Relaxed point defects in SiN2 (Pa-3)

Each is one defect in a periodic cell, named by the atoms that it adds and removes. Nearby atoms may have rearranged, and its site needn't be the most stable one. Unless it was free, the lattice is the bulk crystal's, which may come from another functional.

Sn in place of one Si atom (N72Si35Sn), loosely relaxed in r2SCAN:
108
Lattice="0 -4.4401 -8.8802 -8.8802 0 4.4401 -4.4401 8.8802 0" pbc="T T T"
N -2.643 -2.649 -7.079
N -4.012 -0.43 -7.083
N -3.966 3.963 -6.942
Si -4.437 -2.222 -6.658
Si -2.216 -0.001 -6.662
Si -4.429 2.202 -6.633
Si -6.682 4.428 -6.648
N -4.857 -4.017 -6.241
N -6.233 -1.785 -6.241
N -1.797 -1.797 -6.226
N -4.861 0.418 -6.233
N -6.231 2.634 -6.234
N -4.863 4.857 -6.205
N -6.943 -3.968 -4.912
N -8.455 -1.769 -4.868
N -4.008 -1.796 -4.863
N -7.077 0.428 -4.867
N -2.645 0.424 -4.872
N -8.449 2.639 -4.869
N -7.085 4.861 -4.861
N -4.016 2.631 -4.849
Si -11.085 2.194 -4.451
Si -6.632 -2.209 -4.445
Si -2.218 -2.219 -4.441
Si -8.87 0.006 -4.445
Si -4.436 -0.004 -4.439
Si -6.656 2.214 -4.438
Si -8.869 4.435 -4.436
Si -4.441 4.437 -4.43
N -4.85 -2.642 -4.006
N -9.347 -2.507 -3.969
N -10.676 -0.422 -4.016
N -6.23 -0.425 -4.016
N -1.797 -0.432 -4.028
N -9.297 1.791 -4.018
N -4.864 1.786 -4.003
N -10.644 4.013 -4.019
N -6.235 4.01 -4.012
N -4.863 6.236 -4.013
N -7.087 -2.652 -2.65
N -8.444 -0.416 -2.642
N -4.018 -0.427 -2.646
N -11.515 1.792 -2.648
N -7.082 1.794 -2.646
N -2.653 1.798 -2.645
N -8.445 4.014 -2.644
N -4.016 4.006 -2.646
N -7.079 6.235 -2.644
Si -8.882 -2.199 -2.208
Si -6.657 0.001 -2.222
Si -2.232 0.004 -2.247
Si -8.874 2.22 -2.222
Si -4.441 2.215 -2.22
Si -11.085 4.432 -2.195
Si -6.658 4.436 -2.22
Si -4.434 6.635 -2.234
Si -8.878 6.658 -2.221
N -6.237 -1.799 -1.799
N -9.299 0.429 -1.797
N -4.871 0.422 -1.799
N -10.662 2.639 -1.796
N -6.233 2.642 -1.796
N -1.799 2.645 -1.794
N -9.298 4.863 -1.797
N -4.872 4.851 -1.801
N -6.228 7.089 -1.793
N -3.968 6.943 -0.474
N -8.453 -1.799 -0.429
N -7.08 0.426 -0.431
N -2.673 0.424 -0.423
N -4.019 2.645 -0.425
N -8.451 2.651 -0.44
N -11.518 4.868 -0.413
N -7.085 4.862 -0.426
N -2.638 4.858 -0.425
N -8.465 7.077 -0.435
Si -8.874 0 -0.013
Si -4.448 0.001 -0.008
Si -11.098 2.218 -0.001
Si -6.659 2.222 -0.004
Si -2.231 2.243 0.009
Si -8.878 4.44 -0.004
Si -4.444 4.431 0.003
Si -6.683 6.645 0.002
Si -11.098 6.656 -0.001
N -6.231 -0.425 0.418
N -9.299 1.806 0.406
N -4.867 1.796 0.426
N -10.67 4.012 0.43
N -6.238 4.008 0.423
N -9.308 6.232 0.421
N -4.86 6.206 0.424
N -6.375 8.406 0.469
N -8.453 -0.421 1.763
N -7.084 1.802 1.792
N -8.454 4.019 1.791
N -11.519 6.234 1.784
N -7.083 6.221 1.799
N -8.458 8.454 1.798
Si -6.633 0.009 2.205
Si -8.887 2.235 2.19
Si -11.1 4.438 2.22
Si -6.657 4.438 2.218
Si -8.879 6.659 2.216
N -9.35 0.473 2.5
N -9.304 4.867 2.641
N -10.673 7.085 2.637
Sn -13.318 8.878 4.439

Sn in place of one Si atom (N72Si35Sn, charge -2), loosely relaxed in r2SCAN:
108
Lattice="0 -4.4401 -8.8802 -8.8802 0 4.4401 -4.4401 8.8802 0" pbc="T T T"
N -2.658 -2.639 -7.069
N -4.018 -0.434 -7.085
N -3.979 3.962 -6.958
Si -4.449 -2.22 -6.66
Si -2.223 -0.018 -6.647
Si -4.428 2.198 -6.635
Si -6.701 4.43 -6.636
N -6.245 -1.773 -6.259
N -4.88 -4.018 -6.249
N -1.812 -1.801 -6.207
N -4.863 0.415 -6.232
N -6.232 2.621 -6.239
N -4.865 4.853 -6.204
N -6.981 -3.985 -4.916
N -8.464 -1.77 -4.867
N -4.05 -1.802 -4.885
N -7.084 0.423 -4.872
N -2.645 0.411 -4.859
N -8.457 2.624 -4.876
N -7.097 4.809 -4.92
N -4.018 2.625 -4.848
Si -6.66 -2.223 -4.459
Si -2.27 -2.267 -4.371
Si -8.875 -0.006 -4.448
Si -4.435 -0.018 -4.433
Si -11.067 2.18 -4.439
Si -6.661 2.206 -4.446
Si -2.223 2.209 -4.433
Si -8.88 4.44 -4.431
Si -4.456 4.441 -4.425
N -4.929 -2.641 -4.059
N -9.349 -2.529 -3.976
N -10.677 -0.436 -4.014
N -6.24 -0.431 -4.021
N -1.798 -0.449 -4.013
N -9.3 1.771 -4.024
N -4.867 1.777 -4.005
N -10.659 4.009 -4.026
N -6.248 3.983 -4.046
N -4.879 6.237 -3.996
N -7.286 6.03 -2.845
N -7.086 1.783 -2.652
N -8.505 3.943 -2.653
N -7.1 -2.657 -2.65
N -8.449 -0.424 -2.642
N -4.003 -0.439 -2.646
N -11.512 1.771 -2.633
N -2.655 1.791 -2.639
N -4.032 4.015 -2.644
Si -6.713 4.498 -2.271
Si -8.82 6.609 -2.275
Si -8.895 -2.217 -2.208
Si -6.653 -0.014 -2.227
Si -2.181 -0.046 -2.206
Si -8.886 2.21 -2.222
Si -4.448 2.214 -2.224
Si -11.103 4.425 -2.209
Si -4.488 6.677 -2.185
N -6.235 -1.81 -1.806
N -9.303 0.421 -1.797
N -4.866 0.413 -1.806
N -10.673 2.623 -1.785
N -6.241 2.647 -1.811
N -1.806 2.654 -1.797
N -9.331 4.825 -1.808
N -4.894 4.863 -1.802
N -5.955 7.365 -1.52
N -8.456 2.653 -0.452
N -8.46 7.078 -0.46
N -8.467 -1.805 -0.423
N -7.082 0.426 -0.443
N -2.682 0.453 -0.381
N -4.025 2.649 -0.428
N -2.632 4.844 -0.425
N -11.532 4.864 -0.416
N -7.088 4.882 -0.446
N -3.877 6.909 -0.424
Si -6.646 6.698 -0.057
Sn -4.506 8.813 -0.067
Si -8.881 -0.007 -0.009
Si -4.449 -0.005 -0.016
Si -6.663 2.233 -0.024
Si -2.232 2.239 0.015
Si -8.881 4.45 -0.026
Si -4.453 4.436 -0.006
Si -11.105 6.654 -0.009
N -6.234 -0.424 0.408
N -9.303 1.815 0.393
N -4.878 1.801 0.418
N -10.68 4.013 0.428
N -6.247 4.02 0.405
N -9.306 6.235 0.404
N -4.819 6.199 0.45
N -6.411 8.457 0.558
N -8.429 -0.373 1.754
N -7.084 1.819 1.768
N -8.458 4.027 1.778
N -11.531 6.239 1.781
N -7.079 6.22 1.78
N -8.484 8.451 1.793
Si -6.644 0.013 2.204
Si -8.879 2.258 2.172
Si -11.114 4.444 2.216
Si -6.658 4.449 2.201
Si -8.88 6.661 2.201
N -9.301 0.57 2.466
N -9.308 4.868 2.631
N -10.67 7.081 2.629

Sn in place of one Si atom (N72Si35Sn, charge -1, atomic moments summing to 0.7 μB), loosely relaxed in r2SCAN:
108
Lattice="0 -4.4401 -8.8802 -8.8802 0 4.4401 -4.4401 8.8802 0" pbc="T T T"
N -2.647 -2.649 -7.078
N -4.012 -0.433 -7.081
N -3.999 3.912 -6.936
Si -4.439 -2.223 -6.65
Si -6.66 -0.009 -6.652
Si -2.211 -0.006 -6.663
Si -4.435 2.189 -6.627
Si -6.681 4.424 -6.646
N -4.849 -4.016 -6.237
N -6.238 -1.786 -6.23
N -1.793 -1.802 -6.228
N -4.861 0.413 -6.23
N -6.234 2.624 -6.223
N -4.88 4.829 -6.207
N -6.934 -4.001 -4.959
N -8.481 -1.769 -4.885
N -4.014 -1.798 -4.856
N -7.075 0.419 -4.856
N -2.643 0.423 -4.875
N -8.445 2.637 -4.865
N -7.086 4.859 -4.856
N -4.016 2.626 -4.846
Si -11.084 2.193 -4.458
Sn -8.858 -4.423 -4.425
Si -6.66 -2.24 -4.411
Si -2.218 -2.22 -4.44
Si -8.869 0.001 -4.442
Si -4.439 -0.009 -4.431
Si -6.657 2.207 -4.429
Si -8.872 4.437 -4.431
Si -4.441 4.439 -4.435
N -4.858 -2.641 -3.994
N -9.397 -2.499 -4.001
N -10.682 -0.417 -4.019
N -6.231 -0.439 -4.005
N -1.794 -0.432 -4.031
N -9.295 1.788 -4.017
N -4.864 1.784 -3.999
N -10.644 3.993 -4.044
N -6.237 4.009 -4.007
N -4.858 6.237 -4.019
N -7.256 -2.821 -2.816
N -11.515 1.788 -2.65
N -2.65 1.805 -2.655
N -8.434 -0.423 -2.641
N -4.001 -0.406 -2.642
N -7.081 1.79 -2.639
N -8.453 4.02 -2.641
N -4.018 4.011 -2.648
N -7.083 6.24 -2.641
Si -8.853 -2.225 -2.239
Si -4.467 -2.197 -2.196
Si -6.632 -0.029 -2.196
Si -2.224 0.007 -2.246
Si -8.874 2.22 -2.221
Si -4.438 2.222 -2.222
Si -6.664 4.441 -2.219
Si -11.116 4.462 -2.223
Si -4.431 6.641 -2.238
N -9.294 0.424 -1.799
N -4.838 0.462 -1.795
N -10.665 2.643 -1.804
N -6.234 2.647 -1.794
N -1.805 2.654 -1.806
N -9.312 4.87 -1.798
N -4.873 4.855 -1.803
N -6.225 7.09 -1.793
N -6.091 -1.651 -1.653
N -3.97 6.947 -0.474
N -8.447 -1.803 -0.443
N -7.076 0.442 -0.411
N -2.667 0.424 -0.422
N -8.454 2.655 -0.44
N -4.018 2.654 -0.422
N -11.521 4.878 -0.426
N -7.084 4.864 -0.425
N -2.642 4.863 -0.429
N -8.425 7.079 -0.407
Si -8.87 -0.004 -0.018
Si -4.441 0.003 -0.005
Si -11.098 2.222 -0.01
Si -6.661 2.226 0
Si -2.239 2.247 0
Si -8.883 4.447 -0.007
Si -4.446 4.433 0.002
Si -6.674 6.649 0.009
Si -11.073 6.679 -0.035
N -9.302 1.807 0.403
N -4.865 1.804 0.43
N -10.674 4.019 0.419
N -6.239 4.01 0.426
N -9.287 6.236 0.433
N -4.86 6.202 0.422
N -6.226 -0.395 0.452
N -6.361 8.411 0.472
N -8.455 -0.422 1.759
N -7.087 1.808 1.795
N -8.456 4.019 1.789
N -11.515 6.234 1.772
N -7.079 6.214 1.808
N -8.451 8.455 1.803
Si -6.628 0.007 2.2
Si -8.89 2.235 2.189
Si -11.099 4.446 2.21
Si -8.875 6.656 2.217
N -9.347 0.472 2.502
N -9.303 4.867 2.64
N -10.668 7.078 2.629

Sn in place of one Si atom (N72Si35Sn, charge +1, atomic moments summing to 0.7 μB), loosely relaxed in r2SCAN:
108
Lattice="0 -4.4401 -8.8802 -8.8802 0 4.4401 -4.4401 8.8802 0" pbc="T T T"
N -2.641 -2.646 -7.083
N -4.012 -0.428 -7.082
N -3.968 3.968 -6.944
Si -4.438 -2.223 -6.658
Si -2.217 -0.001 -6.659
Si -4.431 2.199 -6.627
Si -6.684 4.429 -6.646
N -4.856 -4.019 -6.241
N -6.233 -1.786 -6.239
N -1.793 -1.796 -6.232
N -4.86 0.418 -6.235
N -6.232 2.636 -6.237
N -4.862 4.858 -6.21
N -6.941 -3.976 -4.907
N -8.454 -1.771 -4.869
N -4.007 -1.795 -4.863
N -7.076 0.426 -4.865
N -2.646 0.425 -4.872
N -8.447 2.64 -4.869
N -7.081 4.862 -4.861
N -4.015 2.633 -4.846
Si -6.625 -2.205 -4.441
Si -2.218 -2.221 -4.443
Si -8.868 0.015 -4.445
Si -4.437 -0.004 -4.44
Si -11.073 2.197 -4.445
Si -6.654 2.215 -4.438
Si -8.863 4.435 -4.437
Si -4.441 4.435 -4.429
N -4.847 -2.642 -4.011
N -9.343 -2.495 -3.979
N -10.675 -0.415 -4.018
N -6.231 -0.425 -4.015
N -1.797 -0.431 -4.032
N -9.293 1.795 -4.019
N -4.863 1.786 -4.006
N -10.644 4.014 -4.016
N -6.233 4.01 -4.013
N -4.863 6.235 -4.018
N -7.085 -2.649 -2.648
N -8.447 -0.414 -2.643
N -4.018 -0.427 -2.645
N -11.515 1.797 -2.647
N -7.082 1.794 -2.646
N -2.655 1.796 -2.646
N -8.449 4.015 -2.641
N -4.016 4.01 -2.643
N -7.08 6.234 -2.645
Si -2.233 0.001 -2.253
Si -8.876 -2.198 -2.199
Si -6.656 0.003 -2.22
Si -8.871 2.222 -2.22
Si -4.445 2.215 -2.222
Si -11.082 4.435 -2.189
Si -6.66 4.434 -2.222
Si -4.439 6.635 -2.244
Si -8.877 6.658 -2.221
N -6.236 -1.798 -1.797
N -9.3 0.427 -1.799
N -4.867 0.422 -1.801
N -10.661 2.64 -1.797
N -6.234 2.642 -1.796
N -1.801 2.639 -1.796
N -9.298 4.864 -1.797
N -4.869 4.851 -1.799
N -6.23 7.086 -1.794
N -3.973 6.931 -0.464
N -8.452 -1.799 -0.425
N -7.082 0.426 -0.43
N -2.672 0.422 -0.427
N -4.023 2.641 -0.424
N -8.452 2.65 -0.436
N -11.519 4.867 -0.41
N -7.085 4.861 -0.427
N -2.641 4.851 -0.425
N -8.468 7.078 -0.432
Si -8.874 0.001 -0.013
Si -4.452 0.001 -0.005
Si -11.098 2.218 -0.001
Si -6.661 2.221 -0.004
Si -2.243 2.239 0.002
Si -8.879 4.44 -0.002
Si -4.448 4.421 0.002
Si -6.69 6.641 -0.002
Si -11.097 6.657 0.001
N -6.234 -0.425 0.418
N -9.3 1.803 0.403
N -4.869 1.796 0.426
N -10.67 4.012 0.43
N -6.24 4.011 0.424
N -9.309 6.231 0.42
N -4.861 6.207 0.426
N -6.374 8.413 0.465
N -8.453 -0.422 1.768
N -7.084 1.801 1.795
N -8.456 4.018 1.792
N -11.523 6.233 1.79
N -7.083 6.222 1.797
N -8.46 8.455 1.798
Si -6.631 0.008 2.204
Si -8.885 2.237 2.185
Si -11.099 4.437 2.216
Si -6.658 4.438 2.219
Si -8.878 6.66 2.216
N -9.347 0.468 2.501
N -9.304 4.864 2.639
N -10.675 7.082 2.64
Sn -13.318 8.878 4.439
